Relaxed structures: I-43m Ca4Al6O13(100) on Pm-3m BaSnO3(100)

1 cell of Ca4Al6O13(100) on 5 of BaSnO3(100), with [001] along [012]; the film is strained by +5.0% and +5.0% in the plane and −6.3% along its normal. The learned potential PET-MAD placed the film on the substrate, for up to three pairs of terminations. DFT then relaxed up to 6 Å on each side of the interface, with the rest of the substrate held and the rest of the film rigid, and the same atoms of each slab alone.

The interface (30 Al, 25 Ba, 20 Ca, 140 O and 25 Sn atoms), relaxed in r2SCAN+rVV10:
240
Lattice="4.1233 8.2465 0 -8.2465 4.1233 0 0 0 53.76" pbc="T T F"
O -2.065 2.06 6.774
O -6.188 6.183 6.774
O -2.065 6.183 6.774
O 2.059 6.183 6.774
O -2.065 10.307 6.774
Ba -8.245 4.122 6.899
Ba -4.122 4.122 6.899
Ba 0.001 4.122 6.899
Ba -4.122 8.245 6.899
Ba 0.001 8.245 6.899
Sn -2.063 2.059 8.813
O 0 2.06 8.835
O -6.184 4.122 8.835
O -2.061 4.122 8.835
Sn -6.186 6.183 8.813
O -4.123 6.183 8.835
Sn -2.063 6.183 8.813
O 0 6.183 8.835
Sn 2.061 6.183 8.813
O -6.184 8.245 8.835
O -2.061 8.245 8.835
O 2.062 8.245 8.835
O -4.123 10.307 8.835
Sn -2.063 10.306 8.813
O 0 10.307 8.835
O -2.063 2.062 10.884
Ba -4.126 4.12 10.913
Ba -0.003 4.12 10.913
O -6.186 6.185 10.884
O -2.063 6.185 10.884
O 2.061 6.185 10.884
Ba -4.126 8.244 10.913
Ba -0.002 8.244 10.913
Ba 4.121 8.244 10.913
O -2.063 10.309 10.884
O -4.123 2.062 12.947
Sn -2.062 2.062 12.947
O 0 2.062 12.947
O -6.185 4.123 12.947
O -2.062 4.123 12.947
O 2.062 4.123 12.947
Sn -6.185 6.185 12.947
O -4.123 6.185 12.947
Sn -2.062 6.185 12.947
O 0 6.185 12.947
Sn 2.062 6.185 12.947
O -2.062 8.247 12.947
O 2.062 8.246 12.947
O -4.123 10.308 12.947
Sn -2.062 10.308 12.947
Ba 0 0 15.009
O -2.062 2.062 15.009
Ba -4.123 4.123 15.009
Ba 0 4.123 15.009
O -6.185 6.185 15.009
O -2.062 6.185 15.009
O 2.062 6.185 15.009
Ba -4.123 8.246 15.009
Ba 0 8.246 15.009
O -2.062 10.308 15.009
O -4.123 2.062 17.071
Sn -2.062 2.062 17.071
O 0 2.062 17.071
O -6.185 4.123 17.071
O -2.062 4.123 17.071
O 2.062 4.123 17.071
Sn -6.185 6.185 17.071
O -4.123 6.185 17.071
Sn -2.062 6.185 17.071
O 0 6.185 17.071
Sn 2.062 6.185 17.071
O -2.062 8.247 17.071
O 2.062 8.246 17.071
O -4.123 10.308 17.071
Sn -2.062 10.308 17.071
Ba 0 0 19.132
O -2.062 2.062 19.132
Ba -4.123 4.123 19.132
Ba 0 4.123 19.132
O -6.185 6.185 19.132
O -2.062 6.185 19.132
O 2.062 6.185 19.132
Ba -4.123 8.246 19.132
Ba 0 8.246 19.132
O -2.062 10.308 19.132
O -6.187 4.118 21.145
O -4.113 6.198 21.144
O 2.049 8.231 21.121
Sn -2.077 2.05 21.171
O -4.122 2.08 21.154
O -0.011 2.064 21.198
O 2.062 4.13 21.171
Sn -6.175 6.181 21.176
Sn -2.072 6.205 21.209
O -0.013 6.186 21.238
Sn 2.059 6.187 21.224
O -2.032 8.261 21.187
O -4.111 10.289 21.206
Sn -2.04 10.314 21.203
O -2.066 4.129 21.25
Ba 4.114 8.229 23.105
O -2.176 1.89 23.207
Ba 0.031 4.141 23.176
Ba -4.065 4.164 23.242
O -6.095 6.124 23.192
Ba -4.141 8.287 23.204
O 2.097 6.239 23.344
O -2.174 6.298 23.308
Ba -0.023 8.2 23.27
O -2.012 10.357 23.311
O 0.049 1.933 25.027
O -6.087 8.219 24.964
O -1.753 4.019 25.058
O -6.583 4.079 25.124
Sn -1.972 1.925 25.206
O -0.189 6.393 25.235
O -4.195 5.965 25.259
Sn -6.195 6.216 25.259
O -2.221 8.497 25.254
Sn -2.243 6.434 25.415
Sn -1.816 10.45 25.432
O -3.96 2.17 25.507
O 2.24 8.098 25.466
Sn 1.758 5.978 25.602
Al -0.989 4.099 26.67
Ca 4.063 8.267 26.789
O -4.817 10.136 26.848
O 0.635 4.622 27.041
O -1.467 2.436 27.192
O -2.189 5.273 27.188
O -5.916 3.119 27.374
O -6.579 6.107 27.414
O -3.3 7.59 27.681
Ca -3.678 2.865 27.808
Al -4.23 8.988 28.156
Al 1.22 3.572 28.32
Al -6.007 4.651 28.306
Al -3.079 6.084 28.471
O -4.419 4.99 28.975
O 0.704 9.41 29.003
O -5.621 8.364 29.063
O -7.426 4.345 29.316
O -3.16 9.679 29.37
O -0.133 3.576 29.463
Ca -1.163 8.431 29.521
Ca -1.33 1.524 29.568
O -1.924 6.18 29.764
Al -0.974 4.84 30.435
Al -3.179 11.111 30.355
O -2.304 3.953 31.219
Ca -5.811 8.925 31.247
O -5.772 2.968 31.283
Ca -4.41 4.885 31.336
O -4.66 10.947 31.285
O 0.288 5.616 31.372
O -1.416 1.302 31.758
O -0.721 8.425 31.756
Al -2.108 2.759 32.481
O -5.19 6.926 32.481
Al -0.029 6.968 32.48
Al 3.011 7.964 32.478
Al -1.026 10.009 32.478
O -3.692 2.456 33.203
O 1.556 7.268 33.201
O -0.918 3.344 33.641
Ca -7.186 6.238 33.636
O -1.218 6.385 33.641
Ca -3.199 7.61 33.64
O -8.086 4.099 33.666
O -2.299 9.75 33.665
Al -1.068 4.864 34.536
Al -3.131 11.047 34.535
Ca -3.817 2.737 35.438
O -5.957 3.634 35.405
O -2.59 4.715 35.428
O 0.453 5.014 35.431
Ca 1.681 6.992 35.434
O -4.428 10.215 35.406
O -6.906 6.364 35.869
O -3.477 7.487 35.872
Al 1.036 3.824 36.592
Al -6.214 4.906 36.593
Al -3.174 5.903 36.592
Al -4.17 8.944 36.594
O 0.995 8.988 36.595
O -4.629 5.207 37.314
O -5.754 8.641 37.317
Ca -1.137 1.425 37.754
O -0.237 3.565 37.778
O -7.403 4.323 37.755
O -1.901 6.16 37.779
Ca -1.001 8.3 37.75
O -2.979 9.529 37.755
Al -1.069 4.862 38.649
Al -3.13 11.049 38.649
O -5.732 2.952 39.544
O -2.367 4.03 39.519
Ca -4.504 4.93 39.548
O 0.228 5.695 39.519
O -4.652 10.899 39.541
Ca 2.368 4.799 39.552
O -1.416 1.302 39.986
O -0.721 8.425 39.983
Al -2.108 2.759 40.708
O -5.19 6.926 40.709
Al -0.029 6.968 40.707
Al 3.011 7.964 40.705
Al -1.026 10.009 40.705
O -3.692 2.456 41.43
O 1.556 7.268 41.428
Ca -3.098 7.599 41.721
Ca 0.973 2.109 41.824
O -8.042 4.073 41.842
O -2.389 9.712 41.78
O -0.943 3.377 41.871
O -1.203 6.348 41.879
Al -3.083 11.035 42.711
Al -0.901 4.868 42.797
O -5.924 3.533 43.606
O 0.656 4.944 43.589
Ca 1.766 7.031 43.636
O -4.328 10.297 43.738
Ca -3.6 2.581 43.903
O -3.197 7.661 44.043
O 1.072 2.143 44.059
O -2.133 4.796 44.091
O 1.75 9.03 44.4
Al -4.339 8.825 44.576
Al -6.248 4.883 44.685
Al 1.062 3.76 44.841
Al -3.105 6.13 44.867
O -4.66 5.465 44.99
O -5.678 8.452 45.501
Ca -0.776 1.339 45.772
Al -1.82 4.265 45.917
O -0.248 3.583 45.989
O -3.063 3.09 46.193
O -6.887 4.499 46.257
O -2.456 5.805 46.466
Ca -4.625 4.514 46.968

The strained slab of I-43m Ca4Al6O13(100) alone (30 Al, 20 Ca and 65 O atoms), relaxed in r2SCAN+rVV10:
115
Lattice="4.1233 8.2465 0 -8.2465 4.1233 0 0 0 34.56" pbc="T T F"
Ca 0.764 1.821 6.909
O 0.507 4.325 7.392
O -6.136 4.155 7.618
O -1.292 2.225 7.699
O -2.592 4.78 7.883
Al -1.106 3.926 7.964
Ca -4.087 3.021 8.104
O -3.698 7.476 8.377
O -6.683 6.504 8.889
Al 1.165 4.026 8.995
Al -3.251 5.928 9.03
Al -6.21 4.882 9.194
Al -4.181 8.765 9.323
O 0.549 9.686 9.494
O -0.483 4.019 9.773
O 2.442 4.884 9.818
O -4.544 4.955 9.805
Ca -1.407 1.491 9.975
Ca -1.02 8.434 10.229
O -3.001 9.65 10.153
O -7.489 4.314 10.25
O -2.075 6.311 10.298
Al -1.175 5.028 11.076
Al -3.173 11.102 11.167
O -5.777 2.99 12.048
O -2.325 4.07 11.985
Ca -4.473 4.879 12.048
O 0.185 5.702 11.973
O -4.643 10.846 12.101
Ca 2.311 4.901 12.161
O -1.421 1.329 12.445
O -0.727 8.451 12.442
Al -2.114 2.786 13.167
O -5.195 6.952 13.168
Al -0.034 6.994 13.166
Al 3.006 7.991 13.164
Al -1.031 10.035 13.164
O -3.698 2.482 13.89
O 1.55 7.294 13.887
Ca 1.056 2.141 14.323
O -0.923 3.37 14.327
O -1.223 6.411 14.327
Ca -3.204 7.636 14.326
O -8.091 4.125 14.352
O -2.304 9.776 14.351
Al -1.073 4.89 15.222
Al -3.136 11.074 15.222
Ca -3.823 2.764 16.124
O -5.962 3.66 16.092
O -2.595 4.741 16.114
O 0.448 5.04 16.117
Ca 1.675 7.018 16.121
O -4.434 10.242 16.092
O -6.912 6.39 16.556
O -3.483 7.514 16.558
Al 1.031 3.85 17.278
Al -6.219 4.933 17.28
Al -3.179 5.929 17.278
Al -4.175 8.971 17.281
O 0.99 9.014 17.281
O -4.635 5.233 18.001
O -5.759 8.667 18.003
Ca -1.142 1.451 18.44
O -7.408 4.349 18.441
Ca -1.006 8.326 18.436
O -2.985 9.555 18.441
O -0.243 3.591 18.465
O -1.906 6.187 18.466
Al -1.075 4.889 19.335
Al -3.135 11.075 19.336
O -5.737 2.978 20.231
O -2.372 4.057 20.206
Ca 2.362 4.825 20.238
Ca -4.51 4.957 20.235
O 0.223 5.722 20.205
O -4.657 10.926 20.228
O -1.421 1.329 20.672
O -0.727 8.451 20.669
Al -2.114 2.786 21.395
O -5.195 6.952 21.395
Al -0.034 6.994 21.393
Al 3.006 7.991 21.392
Al -1.031 10.035 21.392
O -3.698 2.482 22.117
O 1.55 7.294 22.114
Ca -3.103 7.626 22.407
Ca 0.968 2.135 22.51
O -8.048 4.099 22.528
O -2.394 9.739 22.466
O -0.948 3.404 22.557
O -1.208 6.374 22.566
Al -3.089 11.061 23.397
Al -0.906 4.894 23.483
O -5.929 3.56 24.293
O 0.651 4.971 24.275
Ca 1.761 7.058 24.323
O -4.333 10.323 24.424
Ca -3.605 2.608 24.589
O 1.067 2.169 24.746
O -3.202 7.688 24.729
O -2.138 4.822 24.777
O 1.744 9.056 25.086
Al -4.345 8.851 25.262
Al -6.254 4.91 25.371
Al 1.057 3.786 25.528
Al -3.111 6.156 25.553
O -4.666 5.491 25.677
O -5.684 8.479 26.187
Ca -0.782 1.365 26.458
Al -1.825 4.291 26.603
O -0.253 3.61 26.675
O -3.068 3.116 26.879
O -6.892 4.525 26.943
O -2.462 5.831 27.153
Ca -4.631 4.541 27.655

The interface (30 Al, 25 Ba, 20 Ca, 140 O and 25 Sn atoms), relaxed in r2SCAN+rVV10:
240
Lattice="4.1233 8.2465 0 -8.2465 4.1233 0 0 0 56" pbc="T T F"
Sn -2.063 2.06 7.622
O -0.001 2.059 7.603
O -6.182 4.122 7.603
O -2.059 4.122 7.603
Sn -6.187 6.184 7.622
O -4.124 6.182 7.603
Sn -2.063 6.184 7.622
O -0.001 6.182 7.603
Sn 2.06 6.184 7.622
O -6.182 8.245 7.603
O -2.059 8.245 7.603
O 2.064 8.245 7.603
O -4.124 10.306 7.603
Sn -2.063 10.307 7.622
O -0.001 10.306 7.603
O -2.062 2.061 9.648
Ba -4.125 4.12 9.594
Ba -0.002 4.12 9.594
O -6.185 6.184 9.648
O -2.062 6.184 9.648
O 2.062 6.184 9.648
Ba -4.125 8.243 9.594
Ba -0.002 8.243 9.594
Ba 4.122 8.243 9.594
O -2.062 10.307 9.648
O -4.123 2.061 11.704
Sn -2.061 2.06 11.71
O 0.001 2.061 11.704
O -6.183 4.122 11.705
O -2.059 4.122 11.705
Sn -6.184 6.183 11.71
O -4.123 6.184 11.704
Sn -2.061 6.183 11.71
O 0.001 6.184 11.704
Sn 2.062 6.183 11.71
O -6.183 8.245 11.705
O -2.059 8.245 11.705
O 2.064 8.245 11.705
O -4.122 10.308 11.704
Sn -2.061 10.306 11.71
Ba 0 0 13.764
O -2.062 2.062 13.764
Ba -4.123 4.123 13.764
Ba 0 4.123 13.764
O -6.185 6.185 13.764
O -2.062 6.185 13.764
O 2.062 6.185 13.764
Ba -4.123 8.246 13.764
Ba 0 8.246 13.764
O -2.062 10.308 13.764
O -4.123 2.062 15.826
Sn -2.062 2.062 15.826
O 0 2.062 15.826
O -6.185 4.123 15.826
O -2.062 4.123 15.826
O 2.062 4.123 15.826
Sn -6.185 6.185 15.826
O -4.123 6.185 15.826
Sn -2.062 6.185 15.826
O 0 6.185 15.826
Sn 2.062 6.185 15.826
O -2.062 8.247 15.826
O 2.062 8.246 15.826
O -4.123 10.308 15.826
Sn -2.062 10.308 15.826
Ba 0 0 17.888
O -2.062 2.062 17.888
Ba -4.123 4.123 17.888
Ba 0 4.123 17.888
O -6.185 6.185 17.888
O -2.062 6.185 17.888
O 2.062 6.185 17.888
Ba -4.123 8.246 17.888
Ba 0 8.246 17.888
O -2.062 10.308 17.888
O -4.123 2.062 19.949
Sn -2.062 2.062 19.949
O 0 2.062 19.949
O -6.185 4.123 19.949
O -2.062 4.123 19.949
O 2.062 4.123 19.949
Sn -6.185 6.185 19.949
O -4.123 6.185 19.949
Sn -2.062 6.185 19.949
O 0 6.185 19.949
Sn 2.062 6.185 19.949
O -2.062 8.247 19.949
O 2.062 8.246 19.949
O -4.123 10.308 19.949
Sn -2.062 10.308 19.949
O -2.039 2.082 22.008
Ba -4.122 4.121 22.005
Ba 0.002 4.131 22.011
O -2.049 6.13 22.003
O -6.224 6.191 22.013
O 2.085 6.183 22.02
Ba -4.13 8.249 21.994
Ba 0.006 8.235 21.968
Ba 4.116 8.242 22.011
O -2.087 10.336 21.994
O -2.067 8.249 23.924
O -4.101 2.053 24.005
O 0.002 6.12 24.035
O -4.135 6.194 23.985
O 2.07 8.245 24.039
Sn -2.045 10.296 24.049
Sn -2.06 2.057 24.08
O -0.022 2.097 24.126
O -6.197 4.101 24.066
O 2.067 4.14 24.105
Sn -6.198 6.177 24.069
Sn -2.083 6.184 24.071
Sn 2.073 6.192 24.118
O -4.121 10.283 24.148
O -2.069 4.111 24.179
Ba -0.007 8.144 25.816
Ba -4.242 8.225 26.012
Ba -0.01 4.104 26.134
Ba -4.117 4.258 26.139
O -6.132 6.195 26.073
O -2.125 6.338 26.091
O -1.966 10.201 26.076
O -2.105 1.993 26.155
Ba -8.01 4.101 26.205
O 1.972 6.226 26.216
Al -2.382 1.914 27.909
Ca -1.769 9.541 28.119
O 0.454 9.009 28.294
O -2.773 3.55 28.382
O -0.908 1.142 28.504
Ca 2.177 7.133 28.547
O -3.869 10.576 28.5
O -5.458 3.242 29.088
O -6.579 6.552 29.134
Al -3.884 3.67 29.739
Al 0.219 1.63 29.757
Al -2.9 11.133 29.862
Al -5.185 6.552 30.077
O 0.858 6.695 30.17
O -4.094 5.303 30.442
O -7.575 4.311 30.69
O -2.487 9.606 30.725
O -0.393 2.85 30.832
O -5.001 8.007 30.939
Ca -0.013 8.617 30.885
O -3.346 2.603 31.027
Ca 0.983 4.713 30.962
Al -3.677 8.837 31.804
Al -1.793 2.687 31.856
O -1.579 1.15 32.707
O -2.904 7.535 32.718
O -1.815 4.184 32.782
Ca -3.727 5.36 32.759
O -4.459 10.117 32.757
Ca -7.874 4.069 32.882
O 0.993 5.065 33.182
O -0.165 8.482 33.185
O -5.772 4.713 33.908
Al -0.588 4.744 33.906
Al 2.442 5.771 33.904
Al -1.615 7.774 33.905
Al 1.416 8.802 33.907
O -1.299 6.192 34.627
O 2.123 7.353 34.63
O -2.954 1.859 35.068
Ca -5.125 2.704 35.063
O -0.342 3.443 35.068
Ca -6.42 6.717 35.066
O -5.247 8.721 35.091
O -2.173 8.947 35.092
Al -1.648 2.65 35.962
Al -3.71 8.833 35.962
O -3.597 7.296 36.832
O -3.822 10.371 36.832
O -0.854 1.343 36.855
O -2.441 3.957 36.857
Ca -1.595 6.126 36.861
Ca 2.423 7.422 36.864
O -5.192 3.003 37.296
O -6.35 6.42 37.298
Al 0.446 1.589 38.018
Al -3.743 3.71 38.018
Al -4.769 6.74 38.021
O 0.413 6.775 38.022
Al -2.65 10.929 38.02
O -7.484 4.13 38.741
O -4.061 5.291 38.743
O -3.186 2.536 39.205
O -0.111 2.762 39.206
Ca 1.06 4.766 39.177
O -5.016 8.044 39.181
Ca -0.235 8.779 39.18
O -2.403 9.628 39.181
Al -1.648 2.648 40.075
Al -3.71 8.835 40.076
O -1.536 1.111 40.946
O -1.76 4.186 40.945
Ca -7.78 4.065 40.975
Ca -3.762 5.36 40.978
O -2.916 7.528 40.968
O -4.502 10.142 40.971
O 0.993 5.065 41.41
O -0.165 8.482 41.412
O -5.772 4.713 42.135
Al -0.588 4.744 42.133
Al 2.442 5.771 42.132
Al -1.615 7.774 42.132
Al 1.416 8.802 42.135
O -1.299 6.192 42.854
O 2.123 7.353 42.857
Ca -6.488 6.791 43.148
O -5.223 8.626 43.206
O -2.912 1.859 43.297
Ca -5.077 2.631 43.25
O -0.38 3.433 43.306
O -2.22 8.966 43.268
Al -3.749 8.864 44.137
Al -1.745 2.786 44.223
O -2.618 4.078 45.015
O -3.922 10.337 45.033
Ca -1.615 6.218 45.063
O -3.592 7.426 45.165
Ca 2.168 7.502 45.329
O -1.063 1.758 45.517
O -5.109 2.73 45.486
O -6.379 6.749 45.47
O -0.006 7.404 45.826
Al -4.763 6.533 46.002
Al -2.648 10.888 46.111
Al 0.587 1.78 46.293
Al -3.81 3.692 46.268
O -7.258 4.261 46.417
O -4.258 5.238 46.927
Ca -0.52 9.015 47.199
Al -1.676 1.69 47.344
O -3.165 2.538 47.415
O 2.253 8.237 47.62
O -2.572 10.146 47.683
O -0.062 2.104 47.893
Ca -3.917 11.965 48.395
